Relaxed structures from a DFT study of Ag at the Σ9 (111)/(-1-15)[1-10] asymmetric tilt grain boundary in fcc Cu

They can include metastable forms and reference structures, such as a clean host or a free molecule. Learned potentials proposed many of the starting structures, and made any amorphous part.

A periodic cell (AgCu215), relaxed in r2SCAN with the first 36 atoms held:
216
Lattice="7.5851 0 0 0 13.1378 0 0 6.1468 25.0538" pbc="T T T"
Cu 1.896 10.55 0.314
Cu 4.425 10.55 0.314
Cu 6.953 10.55 0.314
Cu 0.632 3.901 0.611
Cu 3.16 3.901 0.611
Cu 5.689 3.901 0.611
Cu 0.632 8.397 0.719
Cu 3.16 8.397 0.719
Cu 5.689 8.397 0.719
Cu 0.632 12.744 0.746
Cu 3.16 12.744 0.746
Cu 5.689 12.744 0.746
Cu 1.896 1.789 0.836
Cu 4.425 1.789 0.836
Cu 6.953 1.789 0.836
Cu 1.896 6.117 0.781
Cu 4.425 6.117 0.781
Cu 6.953 6.117 0.781
Cu 0.632 15.671 23.063
Cu 3.16 15.671 23.063
Cu 5.689 15.671 23.063
Cu 1.896 9.427 23.231
Cu 4.425 9.427 23.231
Cu 6.953 9.427 23.231
Cu 0.632 18.055 23.549
Cu 3.16 18.055 23.549
Cu 5.689 18.055 23.549
Cu 0.632 11.553 23.761
Cu 3.16 11.553 23.761
Cu 5.689 11.553 23.761
Cu 0.632 7.413 23.896
Cu 3.16 7.413 23.896
Cu 5.689 7.413 23.896
Cu 1.896 13.727 23.872
Cu 4.425 13.727 23.872
Cu 6.953 13.727 23.872
Cu 0.636 9.895 2.622
Cu 3.164 9.894 2.622
Cu 5.693 9.895 2.622
Cu 1.9 12.024 2.743
Cu 4.428 12.024 2.743
Cu 6.956 12.023 2.743
Cu 0.636 1.072 2.838
Cu 3.164 1.072 2.837
Cu 5.692 1.072 2.837
Cu 1.902 3.284 2.789
Cu 4.43 3.284 2.789
Cu 6.959 3.284 2.789
Cu 0.636 5.435 2.801
Cu 3.164 5.435 2.801
Cu 5.693 5.435 2.801
Cu 1.9 7.66 2.757
Cu 4.428 7.66 2.757
Cu 6.957 7.66 2.757
Cu 1.905 9.142 4.741
Cu 4.434 9.142 4.74
Cu 6.962 9.142 4.74
Cu 0.641 6.927 4.808
Cu 3.17 6.927 4.808
Cu 5.698 6.927 4.808
Cu 0.64 11.307 4.785
Cu 3.169 11.307 4.785
Cu 5.697 11.307 4.785
Cu 0.642 2.546 4.867
Cu 3.17 2.546 4.867
Cu 5.698 2.546 4.867
Cu 1.905 4.725 4.872
Cu 4.433 4.725 4.873
Cu 6.962 4.725 4.873
Cu 1.905 13.489 4.852
Cu 4.433 13.489 4.852
Cu 6.961 13.489 4.852
Cu 0.642 8.401 6.818
Cu 3.171 8.402 6.818
Cu 5.699 8.402 6.818
Cu 1.906 10.577 6.845
Cu 4.434 10.577 6.845
Cu 6.963 10.577 6.844
Cu 1.907 1.814 6.931
Cu 4.436 1.814 6.931
Cu 6.964 1.814 6.931
Cu 1.906 6.199 6.878
Cu 4.434 6.2 6.878
Cu 6.962 6.2 6.878
Cu 0.643 12.767 6.878
Cu 3.171 12.767 6.878
Cu 5.7 12.767 6.878
Cu 0.642 3.984 6.951
Cu 3.17 3.984 6.952
Cu 5.699 3.984 6.951
Cu 0.645 5.464 8.928
Cu 3.174 5.465 8.928
Cu 5.702 5.465 8.928
Cu 1.911 7.689 8.886
Cu 4.44 7.69 8.886
Cu 6.967 7.69 8.886
Cu 0.646 9.842 8.915
Cu 3.175 9.842 8.915
Cu 5.703 9.842 8.916
Cu 1.912 12.045 8.898
Cu 4.44 12.045 8.897
Cu 6.97 12.045 8.897
Cu 0.648 14.235 8.979
Cu 3.176 14.235 8.979
Cu 5.704 14.235 8.98
Cu 1.911 3.23 9.07
Cu 4.439 3.23 9.069
Cu 6.968 3.23 9.069
Cu 0.647 6.996 10.903
Cu 3.183 6.997 10.904
Cu 5.707 6.997 10.907
Cu 0.654 11.32 10.909
Cu 3.18 11.32 10.909
Cu 5.71 11.323 10.906
Cu 1.912 4.729 10.967
Cu 4.442 4.728 10.966
Cu 6.966 4.728 10.966
Cu 1.915 13.514 10.979
Cu 4.442 13.512 10.978
Cu 6.973 13.512 10.978
Cu 1.919 9.199 11.063
Cu 4.45 9.205 11.072
Cu 6.973 9.204 11.071
Cu 0.649 15.72 11.375
Cu 3.178 15.72 11.375
Cu 5.706 15.718 11.37
Cu 0.634 5.532 12.864
Cu 3.175 5.532 12.864
Cu 5.697 5.536 12.871
Cu 1.914 11.89 12.905
Cu 4.442 11.877 12.9
Cu 6.971 11.878 12.9
Cu 1.905 7.679 12.965
Cu 4.44 7.7 12.982
Cu 6.956 7.7 12.982
Cu 1.918 14.409 13.208
Cu 4.453 14.41 13.204
Cu 6.968 14.411 13.204
Cu 0.642 9.802 13.384
Cu 3.18 9.802 13.386
Cu 5.704 9.836 13.481
Cu 1.905 3.632 13.739
Cu 4.435 3.633 13.746
Cu 6.96 3.633 13.746
Cu 5.706 12.813 14.72
Cu 0.62 12.863 14.705
Cu 3.208 12.862 14.706
Cu 1.901 6.06 14.841
Cu 4.428 6.115 14.851
Cu 6.96 6.115 14.851
Cu 1.916 8.41 15.267
Cu 4.437 8.535 15.283
Cu 6.979 8.535 15.283
Cu 0.646 15.186 15.285
Cu 3.175 15.185 15.285
Cu 5.703 15.168 15.284
Ag 1.907 10.877 15.645
Cu 4.486 10.934 15.73
Cu 6.915 10.933 15.729
Cu 0.631 4.354 15.979
Cu 3.172 4.354 15.979
Cu 5.694 4.358 15.966
Cu 1.91 13.467 16.732
Cu 4.438 13.451 16.733
Cu 6.966 13.451 16.733
Cu 0.639 6.874 16.811
Cu 3.172 6.874 16.812
Cu 5.698 6.899 16.808
Cu 5.7 9.293 17.332
Cu 0.627 9.258 17.354
Cu 3.188 9.258 17.354
Cu 1.904 15.848 17.383
Cu 4.435 15.844 17.381
Cu 6.959 15.844 17.381
Cu 0.628 11.66 17.915
Cu 3.178 11.659 17.915
Cu 5.696 11.662 17.901
Cu 1.901 5.13 18.031
Cu 4.434 5.133 18.028
Cu 6.953 5.133 18.028
Cu 0.64 14.167 18.778
Cu 3.17 14.167 18.778
Cu 5.698 14.167 18.779
Cu 1.905 7.617 18.868
Cu 4.437 7.62 18.869
Cu 6.958 7.619 18.868
Cu 1.901 9.991 19.411
Cu 4.432 9.992 19.419
Cu 6.955 9.991 19.419
Cu 0.636 16.593 19.425
Cu 3.167 16.592 19.425
Cu 5.694 16.591 19.426
Cu 1.9 12.391 19.945
Cu 4.431 12.392 19.948
Cu 6.955 12.392 19.948
Cu 5.692 5.85 20.068
Cu 0.634 5.85 20.066
Cu 3.164 5.851 20.066
Cu 1.903 14.952 20.839
Cu 4.431 14.951 20.841
Cu 6.959 14.952 20.841
Cu 0.637 8.38 21.009
Cu 3.165 8.38 21.01
Cu 5.694 8.38 21.013
Cu 0.631 10.765 21.452
Cu 3.158 10.766 21.452
Cu 5.687 10.766 21.455
Cu 1.897 17.284 21.509
Cu 4.426 17.283 21.511
Cu 6.954 17.283 21.511
Cu 0.637 13.166 21.899
Cu 3.165 13.167 21.899
Cu 5.694 13.167 21.9
Cu 1.897 6.535 22.05
Cu 4.425 6.535 22.051
Cu 6.954 6.535 22.051

A periodic cell (AgCu215), relaxed in r2SCAN with the first 36 atoms held:
216
Lattice="7.5851 0 0 0 13.1378 0 0 6.1468 25.0538" pbc="T T T"
Cu 1.896 10.55 0.314
Cu 4.425 10.55 0.314
Cu 6.953 10.55 0.314
Cu 0.632 3.901 0.611
Cu 3.16 3.901 0.611
Cu 5.689 3.901 0.611
Cu 0.632 8.397 0.719
Cu 3.16 8.397 0.719
Cu 5.689 8.397 0.719
Cu 0.632 12.744 0.746
Cu 3.16 12.744 0.746
Cu 5.689 12.744 0.746
Cu 1.896 1.789 0.836
Cu 4.425 1.789 0.836
Cu 6.953 1.789 0.836
Cu 1.896 6.117 0.781
Cu 4.425 6.117 0.781
Cu 6.953 6.117 0.781
Cu 0.632 15.671 23.063
Cu 3.16 15.671 23.063
Cu 5.689 15.671 23.063
Cu 1.896 9.427 23.231
Cu 4.425 9.427 23.231
Cu 6.953 9.427 23.231
Cu 0.632 18.055 23.549
Cu 3.16 18.055 23.549
Cu 5.689 18.055 23.549
Cu 0.632 11.553 23.761
Cu 3.16 11.553 23.761
Cu 5.689 11.553 23.761
Cu 0.632 7.413 23.896
Cu 3.16 7.413 23.896
Cu 5.689 7.413 23.896
Cu 1.896 13.727 23.872
Cu 4.425 13.727 23.872
Cu 6.953 13.727 23.872
Cu 0.636 9.891 2.624
Cu 3.164 9.891 2.624
Cu 5.693 9.892 2.626
Cu 1.899 12.021 2.735
Cu 4.428 12.023 2.738
Cu 6.956 12.023 2.738
Cu 0.635 1.077 2.828
Cu 3.164 1.077 2.828
Cu 5.692 1.078 2.83
Cu 1.902 3.291 2.786
Cu 4.431 3.291 2.786
Cu 6.958 3.291 2.786
Cu 0.636 5.439 2.805
Cu 3.164 5.439 2.805
Cu 5.693 5.439 2.804
Cu 1.9 7.659 2.761
Cu 4.428 7.66 2.76
Cu 6.957 7.66 2.76
Cu 1.905 9.136 4.748
Cu 4.433 9.138 4.749
Cu 6.961 9.138 4.749
Cu 0.641 6.93 4.818
Cu 3.168 6.93 4.818
Cu 5.697 6.932 4.815
Cu 0.639 11.3 4.775
Cu 3.168 11.3 4.775
Cu 5.696 11.305 4.78
Cu 1.904 13.49 4.823
Cu 4.433 13.498 4.832
Cu 6.96 13.498 4.832
Cu 0.639 2.558 4.856
Cu 3.171 2.558 4.856
Cu 5.698 2.559 4.862
Cu 1.904 4.733 4.88
Cu 4.434 4.734 4.878
Cu 6.958 4.734 4.878
Cu 0.641 8.402 6.839
Cu 3.169 8.402 6.839
Cu 5.698 8.405 6.836
Cu 1.905 10.565 6.844
Cu 4.434 10.568 6.845
Cu 6.96 10.568 6.845
Cu 0.64 12.757 6.83
Cu 3.172 12.757 6.831
Cu 5.699 12.773 6.843
Cu 1.906 1.806 6.885
Cu 4.435 1.831 6.915
Cu 6.962 1.831 6.914
Cu 1.905 6.21 6.897
Cu 4.436 6.215 6.89
Cu 6.958 6.215 6.89
Cu 0.628 4.005 6.952
Cu 3.181 4.006 6.951
Cu 5.697 3.999 6.97
Cu 1.912 12.047 8.846
Cu 4.448 12.043 8.85
Cu 6.961 12.043 8.85
Cu 5.702 5.498 8.949
Cu 1.91 7.719 8.92
Cu 4.442 7.719 8.916
Cu 6.963 7.719 8.916
Cu 0.614 14.163 8.912
Cu 3.209 14.163 8.912
Cu 5.704 14.22 8.944
Cu 0.627 5.532 8.95
Cu 3.191 5.533 8.951
Cu 0.646 9.851 8.95
Cu 3.174 9.851 8.95
Cu 5.702 9.85 8.95
Cu 4.488 3.225 9.116
Cu 6.918 3.226 9.114
Ag 1.911 3.201 9.192
Cu 0.653 11.441 10.848
Cu 3.179 11.441 10.848
Cu 5.709 11.436 10.854
Cu 4.437 4.8 10.978
Cu 6.97 4.8 10.979
Cu 1.911 4.89 11.034
Cu 0.642 7.103 10.959
Cu 3.185 7.103 10.959
Cu 5.706 7.085 10.951
Cu 1.913 13.65 10.959
Cu 4.437 13.63 10.975
Cu 6.974 13.629 10.975
Cu 1.919 9.327 11.17
Cu 4.448 9.325 11.168
Cu 6.975 9.326 11.168
Cu 5.705 15.806 11.494
Cu 0.639 15.842 11.605
Cu 3.185 15.841 11.605
Cu 1.913 11.884 12.845
Cu 4.44 11.88 12.85
Cu 6.97 11.88 12.849
Cu 0.625 5.574 12.917
Cu 3.184 5.574 12.918
Cu 5.697 5.566 12.898
Cu 1.903 7.755 13.035
Cu 4.436 7.76 13.037
Cu 6.955 7.759 13.036
Cu 1.917 14.364 13.262
Cu 4.451 14.366 13.261
Cu 6.967 14.365 13.261
Cu 0.648 9.89 13.605
Cu 3.175 9.89 13.606
Cu 5.704 9.893 13.61
Cu 1.906 3.637 13.78
Cu 4.439 3.628 13.775
Cu 6.957 3.628 13.774
Cu 0.648 12.726 14.727
Cu 3.177 12.726 14.727
Cu 5.705 12.724 14.728
Cu 1.902 6.114 14.889
Cu 4.436 6.114 14.891
Cu 6.952 6.114 14.891
Cu 1.915 8.509 15.348
Cu 4.444 8.509 15.349
Cu 6.973 8.509 15.349
Cu 0.645 15.129 15.297
Cu 3.175 15.129 15.297
Cu 5.703 15.127 15.301
Cu 1.908 10.896 15.795
Cu 4.436 10.896 15.796
Cu 6.965 10.896 15.796
Cu 0.636 4.335 15.972
Cu 3.166 4.335 15.972
Cu 5.694 4.332 15.974
Cu 1.909 13.425 16.723
Cu 4.436 13.424 16.724
Cu 6.966 13.424 16.724
Cu 0.641 6.881 16.85
Cu 3.17 6.881 16.85
Cu 5.698 6.883 16.854
Cu 0.644 9.278 17.378
Cu 3.172 9.278 17.377
Cu 5.701 9.278 17.378
Cu 1.904 15.826 17.377
Cu 4.432 15.826 17.378
Cu 6.961 15.826 17.378
Cu 0.639 11.654 17.916
Cu 3.167 11.654 17.916
Cu 5.695 11.654 17.916
Cu 1.901 5.115 18.028
Cu 4.429 5.115 18.029
Cu 6.958 5.115 18.029
Cu 0.641 14.156 18.77
Cu 3.169 14.156 18.77
Cu 5.697 14.156 18.77
Cu 1.905 7.618 18.895
Cu 4.433 7.619 18.897
Cu 6.962 7.619 18.897
Cu 1.901 9.992 19.437
Cu 4.43 9.993 19.437
Cu 6.958 9.993 19.437
Cu 0.637 16.58 19.422
Cu 3.165 16.58 19.422
Cu 5.694 16.58 19.422
Cu 1.9 12.392 19.953
Cu 4.428 12.392 19.952
Cu 6.957 12.392 19.952
Cu 0.635 5.838 20.066
Cu 3.163 5.838 20.066
Cu 5.692 5.838 20.066
Cu 1.902 14.945 20.835
Cu 4.431 14.946 20.835
Cu 6.959 14.946 20.835
Cu 0.637 8.382 21.031
Cu 3.165 8.381 21.031
Cu 5.694 8.382 21.031
Cu 0.63 10.77 21.46
Cu 3.159 10.77 21.461
Cu 5.688 10.77 21.46
Cu 1.897 17.276 21.509
Cu 4.425 17.276 21.509
Cu 6.954 17.276 21.509
Cu 0.637 13.169 21.902
Cu 3.165 13.169 21.902
Cu 5.694 13.169 21.902
Cu 1.897 6.528 22.05
Cu 4.425 6.528 22.05
Cu 6.954 6.528 22.05

A periodic cell (AgCu215), relaxed in r2SCAN with the first 36 atoms held:
216
Lattice="7.5851 0 0 0 13.1378 0 0 6.1468 25.0538" pbc="T T T"
Cu 1.896 10.55 0.314
Cu 4.425 10.55 0.314
Cu 6.953 10.55 0.314
Cu 0.632 3.901 0.611
Cu 3.16 3.901 0.611
Cu 5.689 3.901 0.611
Cu 0.632 8.397 0.719
Cu 3.16 8.397 0.719
Cu 5.689 8.397 0.719
Cu 0.632 12.744 0.746
Cu 3.16 12.744 0.746
Cu 5.689 12.744 0.746
Cu 1.896 1.789 0.836
Cu 4.425 1.789 0.836
Cu 6.953 1.789 0.836
Cu 1.896 6.117 0.781
Cu 4.425 6.117 0.781
Cu 6.953 6.117 0.781
Cu 0.632 15.671 23.063
Cu 3.16 15.671 23.063
Cu 5.689 15.671 23.063
Cu 1.896 9.427 23.231
Cu 4.425 9.427 23.231
Cu 6.953 9.427 23.231
Cu 0.632 18.055 23.549
Cu 3.16 18.055 23.549
Cu 5.689 18.055 23.549
Cu 0.632 11.553 23.761
Cu 3.16 11.553 23.761
Cu 5.689 11.553 23.761
Cu 0.632 7.413 23.896
Cu 3.16 7.413 23.896
Cu 5.689 7.413 23.896
Cu 1.896 13.727 23.872
Cu 4.425 13.727 23.872
Cu 6.953 13.727 23.872
Cu 0.636 9.902 2.619
Cu 3.164 9.902 2.619
Cu 5.692 9.902 2.619
Cu 1.899 12.032 2.74
Cu 4.428 12.033 2.74
Cu 6.956 12.032 2.739
Cu 0.636 1.085 2.83
Cu 3.164 1.085 2.83
Cu 5.692 1.085 2.83
Cu 1.902 3.298 2.785
Cu 4.43 3.298 2.785
Cu 6.958 3.298 2.785
Cu 0.636 5.447 2.804
Cu 3.164 5.447 2.804
Cu 5.693 5.447 2.804
Cu 1.9 7.669 2.758
Cu 4.428 7.669 2.758
Cu 6.957 7.669 2.758
Cu 1.905 9.155 4.742
Cu 4.433 9.156 4.742
Cu 6.962 9.155 4.742
Cu 0.641 6.945 4.811
Cu 3.169 6.946 4.811
Cu 5.698 6.946 4.811
Cu 0.64 11.32 4.778
Cu 3.168 11.321 4.778
Cu 5.697 11.321 4.778
Cu 1.904 13.51 4.833
Cu 4.433 13.511 4.835
Cu 6.961 13.51 4.833
Cu 0.641 2.569 4.857
Cu 3.17 2.57 4.859
Cu 5.698 2.569 4.859
Cu 1.905 4.745 4.876
Cu 4.433 4.746 4.876
Cu 6.961 4.745 4.876
Cu 0.641 8.423 6.827
Cu 3.171 8.425 6.828
Cu 5.696 8.425 6.828
Cu 1.905 10.595 6.84
Cu 4.433 10.597 6.84
Cu 6.962 10.595 6.84
Cu 0.642 12.794 6.844
Cu 3.171 12.797 6.845
Cu 5.699 12.796 6.845
Cu 1.906 1.843 6.912
Cu 4.434 1.847 6.918
Cu 6.963 1.843 6.912
Cu 1.905 6.228 6.881
Cu 4.433 6.232 6.879
Cu 6.962 6.228 6.88
Cu 0.641 4.013 6.954
Cu 3.171 4.012 6.957
Cu 5.696 4.012 6.957
Cu 1.913 12.088 8.847
Cu 4.441 12.091 8.847
Cu 6.968 12.088 8.847
Cu 0.645 5.512 8.931
Cu 3.182 5.514 8.923
Cu 5.693 5.514 8.922
Cu 1.919 7.725 8.9
Cu 4.439 7.727 8.917
Cu 6.959 7.725 8.9
Cu 0.646 9.864 8.927
Cu 3.176 9.869 8.927
Cu 5.701 9.869 8.927
Cu 0.647 14.264 8.95
Cu 3.176 14.269 8.953
Cu 5.703 14.269 8.953
Cu 1.908 3.251 9.06
Cu 4.438 3.261 9.089
Cu 6.968 3.251 9.059
Cu 0.653 11.407 10.831
Cu 3.184 11.405 10.832
Cu 5.707 11.406 10.832
Cu 1.956 4.766 10.907
Cu 6.925 4.766 10.905
Cu 0.652 7.123 10.907
Cu 4.441 4.78 10.965
Cu 3.177 7.062 10.953
Cu 5.711 7.063 10.953
Cu 1.914 13.582 10.954
Cu 4.442 13.584 10.958
Cu 6.971 13.582 10.954
Cu 1.925 9.306 11.14
Cu 6.973 9.307 11.141
Cu 4.449 9.291 11.151
Cu 0.649 15.774 11.438
Cu 3.178 15.766 11.449
Cu 5.706 15.766 11.449
Cu 1.914 11.848 12.827
Cu 6.971 11.848 12.827
Cu 4.442 11.86 12.828
Ag 0.641 5.518 12.898
Cu 3.206 5.54 12.905
Cu 5.662 5.541 12.905
Cu 1.933 7.794 13.041
Cu 4.433 7.752 13.042
Cu 6.933 7.795 13.041
Cu 1.917 14.323 13.228
Cu 4.447 14.345 13.233
Cu 6.976 14.323 13.228
Cu 0.648 9.892 13.646
Cu 3.182 9.897 13.647
Cu 5.699 9.898 13.648
Cu 1.951 3.532 13.782
Cu 6.917 3.531 13.781
Cu 4.434 3.587 13.756
Cu 0.649 12.691 14.71
Cu 3.179 12.689 14.71
Cu 5.705 12.689 14.71
Cu 1.949 6.131 14.941
Cu 4.43 6.1 14.908
Cu 6.912 6.131 14.94
Cu 0.646 15.088 15.285
Cu 3.18 15.08 15.292
Cu 5.697 15.079 15.292
Cu 1.915 8.51 15.371
Cu 4.444 8.492 15.364
Cu 6.973 8.51 15.371
Cu 1.909 10.89 15.825
Cu 4.437 10.881 15.821
Cu 6.966 10.89 15.825
Cu 0.637 4.317 15.934
Cu 3.169 4.297 15.959
Cu 5.69 4.297 15.958
Cu 1.909 13.398 16.715
Cu 4.438 13.392 16.718
Cu 6.967 13.397 16.715
Cu 0.641 6.878 16.869
Cu 3.179 6.88 16.886
Cu 5.689 6.88 16.886
Cu 0.645 9.27 17.399
Cu 3.174 9.27 17.398
Cu 5.7 9.27 17.398
Cu 1.901 15.807 17.362
Cu 4.432 15.799 17.371
Cu 6.964 15.807 17.362
Cu 0.64 11.645 17.935
Cu 3.168 11.644 17.934
Cu 5.697 11.644 17.934
Cu 1.899 5.094 18.012
Cu 4.429 5.089 18.02
Cu 6.959 5.094 18.012
Cu 0.641 14.144 18.762
Cu 3.167 14.142 18.762
Cu 5.699 14.142 18.762
Cu 1.904 7.612 18.917
Cu 4.433 7.614 18.925
Cu 6.963 7.612 18.917
Cu 0.637 16.567 19.412
Cu 3.163 16.566 19.412
Cu 5.696 16.566 19.412
Cu 1.903 9.986 19.452
Cu 4.431 9.988 19.453
Cu 6.959 9.986 19.452
Cu 1.9 12.39 19.961
Cu 4.429 12.391 19.96
Cu 6.958 12.39 19.961
Cu 0.635 5.82 20.059
Cu 3.162 5.82 20.059
Cu 5.693 5.82 20.059
Cu 1.902 14.939 20.83
Cu 4.431 14.939 20.828
Cu 6.96 14.939 20.83
Cu 0.637 8.379 21.045
Cu 3.165 8.38 21.048
Cu 5.695 8.38 21.048
Cu 0.632 10.77 21.466
Cu 3.16 10.771 21.466
Cu 5.688 10.771 21.466
Cu 1.897 17.267 21.506
Cu 4.425 17.267 21.505
Cu 6.954 17.267 21.506
Cu 0.637 13.169 21.906
Cu 3.166 13.17 21.906
Cu 5.694 13.17 21.906
Cu 1.897 6.519 22.047
Cu 4.425 6.519 22.046
Cu 6.954 6.519 22.046

A slab (AgCu215), relaxed in r2SCAN with the first 36 atoms held:
216
Lattice="7.5851 0 0 0 13.1378 0 0 0 36.36" pbc="T T F"
Cu 0.634 2.524 16.839
Cu 3.162 2.524 16.839
Cu 5.69 2.524 16.839
Cu 1.898 9.424 17.022
Cu 4.426 9.424 17.022
Cu 6.955 9.424 17.022
Cu 0.634 4.901 17.358
Cu 3.162 4.901 17.358
Cu 5.69 4.901 17.358
Cu 0.634 11.555 17.568
Cu 3.162 11.555 17.568
Cu 5.69 11.555 17.568
Cu 1.898 0.599 17.704
Cu 4.426 0.599 17.704
Cu 6.955 0.599 17.704
Cu 0.634 7.413 17.713
Cu 3.162 7.413 17.713
Cu 5.69 7.413 17.713
Cu 1.898 3.541 19.184
Cu 4.426 3.541 19.184
Cu 6.955 3.541 19.184
Cu 0.634 10.026 19.457
Cu 3.162 10.026 19.457
Cu 5.69 10.026 19.457
Cu 0.634 1.389 19.61
Cu 3.162 1.389 19.61
Cu 5.69 1.389 19.61
Cu 0.634 5.734 19.612
Cu 3.162 5.734 19.612
Cu 5.69 5.734 19.612
Cu 1.898 12.249 19.642
Cu 4.426 12.249 19.642
Cu 6.955 12.249 19.642
Cu 1.898 7.91 19.709
Cu 4.426 7.91 19.709
Cu 6.955 7.91 19.709
Cu 0.633 5.649 6.522
Cu 3.203 5.649 6.523
Cu 5.71 5.695 6.533
Ag 1.92 8.001 6.532
Cu 1.919 11.91 6.488
Cu 4.451 11.925 6.482
Cu 6.971 11.925 6.482
Cu 4.498 7.923 6.807
Cu 6.924 7.923 6.806
Cu 1.92 1.248 7.049
Cu 4.449 1.254 7.05
Cu 6.976 1.255 7.05
Cu 1.916 3.748 7.616
Cu 4.448 3.75 7.622
Cu 6.969 3.75 7.623
Cu 0.633 10.113 7.607
Cu 3.205 10.113 7.607
Cu 5.712 10.072 7.574
Cu 0.652 12.702 8.398
Cu 3.183 12.701 8.398
Cu 5.71 12.699 8.399
Cu 1.917 6.161 8.514
Cu 4.444 6.159 8.537
Cu 6.976 6.159 8.537
Cu 0.653 2.042 9.023
Cu 3.18 2.042 9.023
Cu 5.709 2.041 9.024
Cu 1.918 8.558 9.126
Cu 4.447 8.559 9.148
Cu 6.974 8.56 9.148
Cu 1.915 10.965 9.699
Cu 4.446 10.967 9.703
Cu 6.968 10.967 9.703
Cu 0.652 4.419 9.772
Cu 3.176 4.419 9.772
Cu 5.707 4.416 9.777
Cu 1.914 0.303 10.436
Cu 4.442 0.303 10.436
Cu 6.971 0.303 10.436
Cu 0.654 6.886 10.556
Cu 3.175 6.886 10.556
Cu 5.707 6.886 10.565
Cu 1.911 2.715 11.119
Cu 4.439 2.715 11.119
Cu 6.969 2.715 11.119
Cu 0.65 9.293 11.176
Cu 3.174 9.293 11.176
Cu 5.704 9.295 11.185
Cu 1.908 5.15 11.832
Cu 4.436 5.151 11.831
Cu 6.966 5.151 11.831
Cu 0.644 11.704 11.761
Cu 3.172 11.704 11.761
Cu 5.7 11.706 11.763
Cu 0.643 1.032 12.514
Cu 3.172 1.032 12.513
Cu 5.7 1.033 12.514
Cu 1.908 7.617 12.649
Cu 4.436 7.618 12.649
Cu 6.967 7.618 12.648
Cu 0.641 3.454 13.186
Cu 3.17 3.454 13.186
Cu 5.698 3.455 13.186
Cu 1.905 10.007 13.23
Cu 4.431 10.008 13.232
Cu 6.963 10.008 13.232
Cu 1.902 12.431 13.778
Cu 4.43 12.432 13.778
Cu 6.959 12.432 13.778
Cu 0.64 5.857 13.872
Cu 3.168 5.857 13.872
Cu 5.697 5.858 13.871
Cu 1.904 1.812 14.596
Cu 4.433 1.813 14.597
Cu 6.961 1.813 14.597
Cu 0.64 8.383 14.804
Cu 3.168 8.383 14.804
Cu 5.697 8.383 14.803
Cu 1.901 4.142 15.294
Cu 4.43 4.143 15.294
Cu 6.958 4.143 15.294
Cu 0.633 10.783 15.258
Cu 3.161 10.783 15.258
Cu 5.69 10.783 15.258
Cu 0.638 0.058 15.727
Cu 3.166 0.058 15.727
Cu 5.695 0.059 15.727
Cu 1.901 6.535 15.862
Cu 4.429 6.535 15.862
Cu 6.957 6.535 15.862
Cu 0.64 2.893 21.511
Cu 3.168 2.893 21.511
Cu 5.697 2.893 21.51
Cu 1.904 0.659 21.645
Cu 4.432 0.659 21.645
Cu 6.96 0.659 21.645
Cu 1.903 5.022 21.62
Cu 4.432 5.022 21.62
Cu 6.96 5.022 21.62
Cu 1.905 9.426 21.642
Cu 4.433 9.427 21.642
Cu 6.961 9.427 21.642
Cu 0.639 7.207 21.716
Cu 3.167 7.207 21.716
Cu 5.696 7.207 21.716
Cu 0.64 11.58 21.663
Cu 3.168 11.58 21.663
Cu 5.697 11.58 21.663
Cu 1.913 2.146 23.637
Cu 4.442 2.146 23.637
Cu 6.97 2.146 23.637
Cu 0.647 4.312 23.671
Cu 3.176 4.312 23.671
Cu 5.704 4.312 23.671
Cu 1.911 6.49 23.738
Cu 4.439 6.49 23.738
Cu 6.967 6.49 23.738
Cu 0.648 8.695 23.722
Cu 3.177 8.695 23.722
Cu 5.705 8.695 23.722
Cu 1.912 10.88 23.722
Cu 4.44 10.88 23.722
Cu 6.968 10.88 23.722
Cu 0.648 13.075 23.698
Cu 3.176 13.075 23.698
Cu 5.705 13.075 23.698
Cu 0.647 1.409 25.727
Cu 3.176 1.409 25.727
Cu 5.704 1.409 25.727
Cu 1.911 3.59 25.738
Cu 4.44 3.59 25.738
Cu 6.968 3.59 25.738
Cu 0.647 5.769 25.782
Cu 3.176 5.769 25.782
Cu 5.704 5.769 25.781
Cu 1.912 7.964 25.786
Cu 4.44 7.964 25.786
Cu 6.968 7.964 25.786
Cu 0.647 10.156 25.783
Cu 3.175 10.156 25.783
Cu 5.704 10.156 25.783
Cu 1.911 12.351 25.767
Cu 4.439 12.351 25.767
Cu 6.968 12.351 25.767
Cu 1.921 0.684 27.8
Cu 4.45 0.684 27.8
Cu 6.978 0.684 27.8
Cu 0.656 2.868 27.798
Cu 3.184 2.868 27.798
Cu 5.713 2.868 27.798
Cu 1.92 5.05 27.828
Cu 4.449 5.05 27.828
Cu 6.977 5.05 27.828
Cu 0.657 7.241 27.841
Cu 3.185 7.241 27.841
Cu 5.714 7.241 27.841
Cu 1.92 9.433 27.84
Cu 4.449 9.433 27.84
Cu 6.977 9.433 27.84
Cu 0.656 11.626 27.826
Cu 3.185 11.626 27.826
Cu 5.713 11.626 27.826
Cu 1.925 2.141 29.845
Cu 4.453 2.141 29.845
Cu 6.982 2.141 29.845
Cu 0.66 4.324 29.863
Cu 3.188 4.324 29.863
Cu 5.717 4.324 29.863
Cu 1.925 6.513 29.88
Cu 4.453 6.513 29.88
Cu 6.982 6.513 29.879
Cu 0.66 8.706 29.882
Cu 3.189 8.706 29.882
Cu 5.717 8.706 29.882
Cu 1.925 10.901 29.872
Cu 4.453 10.901 29.872
Cu 6.982 10.901 29.872
Cu 0.661 13.094 29.851
Cu 3.19 13.094 29.851
Cu 5.718 13.094 29.851
